Relaxed structures: P42/nmc Nb4O5(100) on F-43m BeTe(110)

2 cells of Nb4O5(100) on 3 of BeTe(110), with [010] along [1-1-2]; the film is strained by +4.0% and +1.8% in the plane and −2.3% along its normal. The learned potential PET-MAD placed the film on the substrate, for up to three pairs of terminations. DFT then relaxed up to 6 Å on each side of the interface, with the rest of the substrate held and the rest of the film rigid, and the same atoms of each slab alone.

The interface (30 Be, 32 Nb, 40 O and 30 Te atoms), relaxed in r2SCAN+rVV10:
132
Lattice="3.9915 5.6448 0 -7.983 5.6448 0 0 0 44.8" pbc="T T F"
Te 0.005 1.301 6.733
Te -3.986 6.946 6.733
Te 0.005 6.946 6.733
Be -1.99 2.413 7.374
Be -5.982 8.058 7.374
Be -1.99 8.058 7.374
Be 0.002 0.013 8.814
Be -3.989 5.658 8.814
Be 0.002 5.658 8.814
Te -5.985 4.237 8.897
Te -1.993 4.237 8.897
Te 1.998 4.237 8.897
Te 0.002 1.399 10.861
Be -1.994 2.812 10.887
Te -3.989 7.044 10.861
Te 0.002 7.044 10.861
Be -5.985 8.457 10.887
Be -1.994 8.457 10.887
Be 0 0 12.858
Te -5.987 4.234 12.858
Te -1.996 4.234 12.858
Te 1.996 4.234 12.858
Be -3.991 5.645 12.858
Be 0 5.645 12.858
Te 0 1.411 14.853
Be -1.996 2.822 14.853
Be 1.996 2.822 14.853
Te -3.991 7.056 14.853
Te 0 7.056 14.853
Be -1.996 8.467 14.853
Be 0 0 16.849
Te -5.987 4.234 16.849
Te -1.996 4.234 16.849
Te 1.996 4.234 16.849
Be -3.991 5.645 16.849
Be 0 5.645 16.849
Te 0 1.411 18.845
Be -1.996 2.822 18.845
Be 1.996 2.822 18.845
Te -3.991 7.056 18.845
Te 0 7.056 18.845
Be -1.996 8.467 18.845
Te 2.004 4.232 20.82
Te -6.005 4.268 20.82
Te -1.999 4.259 20.757
Be 0.031 5.593 20.785
Be -4.003 5.651 20.837
Be -0.019 0.044 20.932
Be -1.967 8.343 22.626
Be -2.018 2.823 22.664
Be 1.933 2.853 22.799
Te 0.032 6.992 22.807
Te -4.048 7.094 22.812
Te -0.037 1.419 23.025
Te -2.001 4.408 24.51
Te -1.627 9.392 24.843
Te 2.18 4.082 24.876
Be -3.81 6.01 25.026
Be 0.485 8.117 25.069
Be 3.211 6.125 25.512
O -4.048 6.629 26.37
Nb 0.67 5.931 26.628
Nb -3.623 9.259 26.722
Nb -1.712 2.809 26.77
Nb -6.005 5.676 26.795
O -0.186 4.077 26.947
Nb -0.772 8.705 27.743
O -1.047 6.579 27.806
O -2.841 4.068 27.92
Nb 3.238 5.958 28.052
O -6.795 7.041 28.081
O -5.146 9.416 28.081
Nb -3.078 6.15 28.447
O -2.802 8.295 28.39
O -5.028 5.115 28.511
Nb 0.894 3.373 28.589
O 1.215 5.575 28.577
O -1.055 2.297 28.671
O -0.032 8.207 29.694
Nb -0.381 5.99 29.827
Nb -1.993 3.688 29.867
Nb -5.882 6.478 29.884
Nb -4.288 8.717 29.858
O -3.886 10.983 29.889
O 1.153 5.587 31.235
Nb -3.111 6.217 31.206
O -2.802 8.389 31.242
O -1.086 2.404 31.261
Nb 0.873 3.407 31.252
O -5.056 5.198 31.262
O -2.848 4.192 31.714
O -1.121 6.629 31.716
O -6.84 7.014 31.714
O -5.112 9.452 31.716
Nb 3.181 5.995 31.75
Nb -0.811 8.817 31.75
Nb -1.984 2.879 33.101
O -0.027 4.03 33.102
Nb -5.975 5.701 33.101
Nb 0.408 6.247 33.102
O -4.019 6.853 33.102
Nb -3.584 9.069 33.102
Nb 3.172 5.999 34.404
Nb -0.82 8.821 34.404
O -2.838 4.155 34.517
O -1.084 6.629 34.514
O -6.829 6.977 34.517
O -5.075 9.452 34.514
O -1.067 2.381 34.93
O -5.058 5.204 34.93
O 1.179 5.553 34.932
O -2.812 8.375 34.932
Nb 0.903 3.37 34.986
Nb -3.088 6.192 34.986
O 0.174 8.117 36.274
O -3.818 10.939 36.274
Nb -1.896 3.655 36.401
Nb -0.299 5.91 36.4
Nb -5.888 6.477 36.401
Nb -4.291 8.732 36.4
Nb 0.904 3.367 37.573
Nb -3.088 6.19 37.573
O -1.132 2.319 37.689
O -5.123 5.142 37.689
O 1.207 5.63 37.694
O -2.784 8.453 37.694
Nb 3.175 5.991 37.755
Nb -0.817 8.813 37.755
O -2.994 4.138 38.082
O -1.125 6.783 38.084
O -6.986 6.961 38.082
O -5.117 9.605 38.084

The strained slab of P42/nmc Nb4O5(100) alone (32 Nb and 40 O atoms), relaxed in r2SCAN+rVV10:
72
Lattice="3.9915 5.6448 0 -7.983 5.6448 0 0 0 25.6" pbc="T T F"
O -0.138 4.227 7.002
O -4.13 7.05 7.002
Nb 0.718 6.147 7.412
Nb -3.273 8.969 7.412
Nb -1.61 3.049 7.602
Nb -5.601 5.871 7.602
O -2.892 4.164 8.513
O -6.884 6.987 8.513
Nb 3.247 5.872 8.578
O -0.99 6.559 8.629
Nb -0.744 8.694 8.578
O -4.982 9.382 8.629
Nb 0.951 3.406 9.231
Nb -3.041 6.228 9.231
O -0.962 2.305 9.293
O -4.954 5.128 9.293
O 1.265 5.537 9.287
O -2.726 8.36 9.287
Nb -1.931 3.669 10.548
Nb -0.35 5.933 10.547
Nb -5.923 6.492 10.548
O 0.056 8.191 10.489
Nb -4.341 8.755 10.547
O -3.936 11.013 10.489
O -1.076 2.405 11.933
Nb 0.87 3.392 11.906
O -5.068 5.228 11.933
O 1.159 5.559 11.93
Nb -3.121 6.215 11.906
O -2.833 8.382 11.93
O -2.853 4.193 12.395
Nb 3.176 5.996 12.431
O -1.126 6.63 12.397
O -6.845 7.015 12.395
Nb -0.816 8.818 12.431
O -5.117 9.453 12.397
Nb -1.989 2.88 13.782
O -0.032 4.031 13.782
Nb -5.981 5.702 13.782
Nb 0.402 6.248 13.782
O -4.024 6.854 13.782
Nb -3.589 9.07 13.782
Nb 3.167 6 15.085
Nb -0.825 8.822 15.085
O -2.843 4.156 15.198
O -1.089 6.63 15.195
O -6.834 6.978 15.198
O -5.08 9.453 15.195
O -1.072 2.382 15.61
O -5.064 5.205 15.61
O 1.174 5.553 15.613
O -2.817 8.376 15.613
Nb 0.898 3.371 15.667
Nb -3.093 6.193 15.667
O 0.169 8.118 16.955
O -3.823 10.94 16.955
Nb -1.901 3.656 17.081
Nb -0.305 5.911 17.081
Nb -5.893 6.478 17.081
Nb -4.296 8.733 17.081
Nb 0.899 3.368 18.254
Nb -3.093 6.191 18.254
O -1.137 2.32 18.37
O -5.128 5.143 18.37
O 1.202 5.631 18.375
Nb 3.169 5.992 18.436
O -2.789 8.454 18.375
Nb -0.822 8.814 18.436
O -2.999 4.139 18.762
O -1.13 6.784 18.765
O -6.991 6.962 18.762
O -5.122 9.606 18.765

The interface (30 Be, 32 Nb, 40 O and 30 Te atoms), relaxed in r2SCAN+rVV10:
132
Lattice="3.9915 5.6448 0 -7.983 5.6448 0 0 0 46.08" pbc="T T F"
Te 0.005 1.301 6.75
Te -3.986 6.946 6.75
Te 0.005 6.946 6.75
Be -1.99 2.413 7.391
Be -5.982 8.058 7.391
Be -1.99 8.058 7.391
Be 0.002 0.013 8.831
Be -3.989 5.658 8.831
Be 0.002 5.658 8.831
Te -5.985 4.237 8.914
Te -1.993 4.237 8.914
Te 1.998 4.237 8.914
Te 0.002 1.399 10.878
Be -1.994 2.812 10.904
Te -3.989 7.044 10.878
Te 0.002 7.044 10.878
Be -5.985 8.457 10.904
Be -1.994 8.457 10.904
Be 0 0 12.874
Te -5.987 4.234 12.874
Te -1.996 4.234 12.874
Te 1.996 4.234 12.874
Be -3.991 5.645 12.874
Be 0 5.645 12.874
Te 0 1.411 14.87
Be -1.996 2.822 14.87
Be 1.996 2.822 14.87
Te -3.991 7.056 14.87
Te 0 7.056 14.87
Be -1.996 8.467 14.87
Be 0 0 16.866
Te -5.987 4.234 16.866
Te -1.996 4.234 16.866
Te 1.996 4.234 16.866
Be -3.991 5.645 16.866
Be 0 5.645 16.866
Te 0 1.411 18.862
Be -1.996 2.822 18.862
Be 1.996 2.822 18.862
Te -3.991 7.056 18.862
Te 0 7.056 18.862
Be -1.996 8.467 18.862
Te -5.985 4.242 20.784
Be -3.987 11.28 20.821
Te -1.997 4.241 20.894
Te 2.009 4.221 20.871
Be 0.012 5.64 20.862
Be -3.99 5.651 20.88
Be -1.993 8.414 22.692
Te -0.01 1.466 22.791
Te 0.004 7.051 22.835
Be -2.008 2.837 22.92
Te -3.948 7.021 22.915
Be -5.933 8.445 22.866
Be -4.066 11.03 24.406
Te -2.054 9.917 24.508
Te 1.957 4.101 24.994
Be -4.002 5.6 24.983
Be 0.096 5.87 24.989
Te -1.869 4.074 25.098
O 0.445 6.863 26.098
O -4.199 5.696 26.477
Nb 2.697 6.455 26.481
Nb -4.351 3.455 26.73
O -1.975 7.991 27.006
O 0.065 1.895 27.349
Nb -1.266 3.303 28.015
Nb -3.019 9.188 28.032
O -0.797 5.263 28.126
Nb -5.272 5.965 28.075
Nb 0.744 6.571 28.078
O -4.749 8.113 28.103
Nb -0.258 0.704 29.183
Nb -4.157 3.554 29.398
O 1.788 5.285 29.405
O -3.837 5.696 29.424
O 0.107 2.891 29.502
O -2.112 8.15 29.512
O -6.198 6.747 29.816
Nb 2.159 3.246 29.879
O -2.156 3.89 29.878
Nb -1.832 6.086 29.943
O -3.937 9.957 29.857
O 0.094 7.152 30.003
O -1.045 1.208 31.174
Nb -0.658 3.532 31.295
O -5.147 4.187 31.283
Nb 0.982 5.801 31.285
Nb -4.699 6.374 31.267
Nb -3.062 8.666 31.285
Nb 2.118 3.265 32.621
Nb -1.873 6.088 32.621
O -2.189 3.904 32.656
O -6.181 6.726 32.656
O 0.078 7.113 32.654
O -3.913 9.935 32.654
O 0.104 2.856 33.125
O 1.827 5.297 33.127
O -3.887 5.678 33.125
O -2.165 8.119 33.127
Nb -0.205 0.674 33.161
Nb -4.197 3.496 33.161
Nb -1.41 3.235 34.501
O -0.967 5.447 34.507
Nb -5.402 6.058 34.501
Nb 0.968 6.603 34.501
O -4.958 8.27 34.507
Nb -3.023 9.425 34.501
Nb -0.252 0.707 35.86
O 0.112 2.84 35.867
Nb -4.244 3.529 35.86
O 1.849 5.298 35.865
O -3.88 5.662 35.867
O -2.143 8.121 35.865
Nb 2.107 3.279 36.383
O -2.191 3.907 36.359
Nb -1.885 6.101 36.383
O -6.183 6.729 36.359
O 0.083 7.114 36.361
O -3.908 9.936 36.361
O -1.345 1.476 37.746
O -5.336 4.298 37.746
Nb -0.8 3.466 37.753
Nb 0.946 5.927 37.754
Nb -4.792 6.288 37.753
Nb -3.046 8.749 37.754
Nb -1.642 5.934 39.007
Nb -5.633 8.756 39.007
O -1.841 4.06 39.301
O 0.063 6.715 39.32
O -5.832 6.882 39.301
O -3.928 9.537 39.32

The strained slab of P42/nmc Nb4O5(100) alone (32 Nb and 40 O atoms), relaxed in r2SCAN+rVV10:
72
Lattice="3.9915 5.6448 0 -7.983 5.6448 0 0 0 25.92" pbc="T T F"
O -0.83 2.873 6.624
O -4.821 5.695 6.626
O 1.165 5.691 6.626
O -2.827 8.516 6.624
Nb -1.155 0.984 6.803
Nb -5.145 3.806 6.804
Nb -1.942 3.401 8.11
O -1.399 5.39 8.146
Nb -5.933 6.226 8.11
Nb 0.294 6.564 8.11
O -5.39 8.213 8.146
Nb -3.696 9.388 8.11
Nb -0.848 0.767 9.404
Nb -4.84 3.589 9.403
O -0.54 2.959 9.499
O 1.18 5.391 9.499
O -4.531 5.781 9.499
O -2.812 8.213 9.499
Nb 1.5 3.341 9.992
O -2.835 4.027 9.99
Nb -2.492 6.163 9.992
O -6.826 6.85 9.991
O -0.592 7.198 9.99
O -4.583 10.021 9.99
O -1.799 1.438 11.329
Nb -1.329 3.617 11.349
O -5.79 4.261 11.329
Nb 0.296 5.915 11.349
Nb -5.321 6.439 11.349
Nb -3.695 8.738 11.349
Nb 1.464 3.368 12.693
O -2.843 4.006 12.728
Nb -2.527 6.19 12.693
O -6.834 6.828 12.728
O -0.575 7.215 12.727
O -4.567 10.037 12.727
Nb -0.859 0.776 13.233
O -0.549 2.958 13.197
Nb -4.851 3.598 13.233
O 1.173 5.399 13.199
O -4.541 5.78 13.197
O -2.818 8.222 13.199
Nb -2.064 3.338 14.573
O -1.62 5.55 14.579
Nb -6.056 6.16 14.573
Nb 0.315 6.705 14.574
O -5.612 8.372 14.579
Nb -3.677 9.528 14.574
Nb -0.906 0.809 15.932
O -0.542 2.942 15.94
Nb -4.897 3.632 15.932
O 1.195 5.401 15.938
O -4.533 5.764 15.94
O -2.797 8.223 15.938
O -2.845 4.009 16.431
O -6.836 6.832 16.431
O -0.57 7.216 16.433
O -4.562 10.039 16.433
Nb 1.453 3.381 16.455
Nb -2.538 6.204 16.455
O -1.998 1.578 17.818
Nb -1.454 3.568 17.826
O -5.99 4.401 17.818
Nb 0.292 6.029 17.826
Nb -5.445 6.391 17.826
Nb -3.699 8.852 17.826
Nb 1.696 3.213 19.079
Nb -2.295 6.036 19.079
O -2.494 4.162 19.373
O -0.59 6.817 19.392
O -6.486 6.984 19.373
O -4.582 9.639 19.392

The interface (30 Be, 32 Nb, 40 O and 30 Te atoms), relaxed in r2SCAN+rVV10:
132
Lattice="3.9915 5.6448 0 -7.983 5.6448 0 0 0 46.08" pbc="T T F"
Te 0.005 1.301 6.873
Te -3.986 6.946 6.873
Te 0.005 6.946 6.873
Be -1.99 2.413 7.514
Be -5.982 8.058 7.514
Be -1.99 8.058 7.514
Be 0.002 0.013 8.955
Te -5.985 4.237 9.037
Te -1.993 4.237 9.037
Te 1.998 4.237 9.037
Be -3.989 5.658 8.955
Be 0.002 5.658 8.955
Te 0.002 1.399 11.002
Be -1.994 2.812 11.028
Te -3.989 7.044 11.002
Te 0.002 7.044 11.002
Be -5.985 8.457 11.028
Be -1.994 8.457 11.028
Be 0 0 12.998
Te -5.987 4.234 12.998
Te -1.996 4.234 12.998
Te 1.996 4.234 12.998
Be -3.991 5.645 12.998
Be 0 5.645 12.998
Te 0 1.411 14.994
Be -1.996 2.822 14.994
Be 1.996 2.822 14.994
Te -3.991 7.056 14.994
Te 0 7.056 14.994
Be -1.996 8.467 14.994
Be 0 0 16.99
Te -5.987 4.234 16.99
Te -1.996 4.234 16.99
Te 1.996 4.234 16.99
Be -3.991 5.645 16.99
Be 0 5.645 16.99
Te 0 1.411 18.986
Be -1.996 2.822 18.986
Be 1.996 2.822 18.986
Te -3.991 7.056 18.986
Te 0 7.056 18.986
Be -1.996 8.467 18.986
Te -1.991 4.237 20.966
Te 2.021 4.233 20.961
Be -7.969 5.647 20.952
Be -3.987 5.625 21.008
Be 0.02 5.639 20.987
Te -1.994 9.851 20.969
Te 0.013 1.517 22.905
Be -2.014 8.331 22.88
Be -5.881 8.435 22.917
Be -2.059 2.859 22.969
Te 0.038 7.006 23.008
Te -3.997 6.949 23.078
Be -3.952 10.952 24.301
Te 2.16 4.112 24.944
Te -1.977 4.273 24.934
Te -2.017 9.743 24.859
Be 0.142 5.52 24.978
Be -3.825 5.782 25.494
O -3.958 6.483 26.868
O -1.663 1.331 27.298
Nb -3.651 8.95 27.275
O 0.127 3.852 27.354
Nb 0.393 6.122 27.452
O -5.73 4.178 27.578
O 0.139 8.033 27.58
Nb -1.775 3.307 27.707
O -3.898 10.774 27.715
O -1.459 5.742 27.775
Nb -5.914 6.208 27.781
O -5.468 8.303 27.798
Nb -3.053 5.9 28.937
O -2.985 8.068 28.855
Nb -0.709 0.824 29.029
Nb 0.944 3.121 28.997
Nb -4.533 3.629 29.002
O 1.449 5.243 29.025
Nb -1.857 3.366 30.409
O -1.581 5.556 30.433
Nb -5.856 6.193 30.393
O 0.171 7.965 30.437
O -3.84 10.797 30.44
O -5.549 8.376 30.451
O -5.605 4.109 30.788
O -1.593 1.33 30.886
O 0.146 3.791 30.864
Nb 0.429 5.958 30.943
O -3.848 6.576 30.854
Nb -3.561 8.768 30.934
Nb 1.636 3.4 32.265
O -2.791 4.006 32.265
Nb 3.235 5.677 32.265
Nb -2.356 6.223 32.265
O -6.782 6.828 32.265
Nb -0.756 8.499 32.265
Nb 0.421 5.966 33.615
Nb -3.571 8.788 33.615
O -1.621 1.346 33.652
O 0.106 3.785 33.651
O -5.613 4.169 33.652
O -3.885 6.607 33.651
O -1.594 5.55 34.112
O 0.139 8.006 34.111
O -5.586 8.373 34.112
O -3.853 10.829 34.111
Nb -1.891 3.369 34.163
Nb -5.883 6.191 34.163
Nb -0.709 0.85 35.475
Nb 0.872 3.087 35.474
Nb -4.7 3.672 35.475
Nb -3.119 5.91 35.474
O 1.168 5.438 35.595
O -2.824 8.261 35.595
Nb -1.88 3.365 36.743
Nb -5.871 6.187 36.743
O -1.545 5.507 36.865
O 0.206 7.965 36.861
O -5.536 8.329 36.865
O -3.785 10.788 36.861
O -1.632 1.319 37.409
O 0.131 3.787 37.388
O -5.623 4.141 37.409
O -3.861 6.609 37.388
Nb 0.508 5.88 37.517
Nb -3.483 8.702 37.517
Nb 1.644 3.269 38.602
Nb 3.427 5.784 38.568
Nb -2.348 6.092 38.602
Nb -0.565 8.607 38.568
O 0.669 1.582 39.21
O -3.323 4.404 39.21

The strained slab of P42/nmc Nb4O5(100) alone (32 Nb and 40 O atoms), relaxed in r2SCAN+rVV10:
72
Lattice="3.9915 5.6448 0 -7.983 5.6448 0 0 0 25.6" pbc="T T F"
O 0.191 3.904 6.864
O -3.801 6.726 6.864
O 2.275 6.852 6.863
O -1.716 9.674 6.863
O -1.492 5.519 7.281
Nb 0.489 5.905 7.317
O 0.193 7.901 7.282
O -5.483 8.341 7.281
Nb -3.503 8.727 7.317
O -3.799 10.723 7.282
Nb -1.804 3.292 7.35
Nb -5.795 6.114 7.35
Nb -0.609 0.753 8.531
Nb 0.988 3.012 8.531
Nb -4.601 3.576 8.531
Nb -3.004 5.834 8.531
O 1.593 5.124 8.696
O -2.398 7.946 8.696
Nb -1.804 3.293 9.946
Nb -5.795 6.115 9.946
O -1.541 5.505 10.002
O 0.189 7.953 10.005
O -5.532 8.327 10.002
O -3.803 10.776 10.005
O -1.554 1.27 10.414
O 0.188 3.73 10.414
O -5.546 4.092 10.414
O -3.804 6.552 10.414
Nb 0.443 5.937 10.472
Nb -3.548 8.76 10.472
Nb 1.679 3.357 11.817
O -2.747 3.963 11.817
Nb 3.279 5.634 11.816
Nb -2.312 6.18 11.817
O -6.738 6.785 11.817
Nb -0.712 8.456 11.816
O -1.578 1.304 13.204
O 0.15 3.742 13.203
O -5.569 4.126 13.204
Nb 0.465 5.923 13.167
O -3.842 6.565 13.203
Nb -3.527 8.745 13.167
Nb -1.847 3.326 13.714
O -1.551 5.508 13.664
Nb -5.839 6.148 13.714
O 0.183 7.963 13.663
O -5.542 8.33 13.664
O -3.809 10.786 13.663
Nb -0.665 0.807 15.027
Nb 0.916 3.045 15.026
Nb -4.657 3.629 15.027
Nb -3.076 5.867 15.026
O 1.211 5.396 15.147
O -2.78 8.218 15.147
Nb -1.836 3.322 16.295
Nb -5.827 6.144 16.295
O -1.501 5.464 16.416
O 0.25 7.923 16.413
O -5.493 8.287 16.416
O -3.741 10.745 16.413
O 0.174 3.744 16.94
O -3.817 6.567 16.94
O -1.588 1.276 16.961
O -5.579 4.098 16.961
Nb 0.552 5.837 17.069
Nb -3.44 8.659 17.069
Nb 3.47 5.741 18.12
Nb -0.521 8.564 18.12
Nb 1.687 3.227 18.153
Nb -2.304 6.049 18.153
O 0.712 1.539 18.762
O -3.279 4.362 18.762
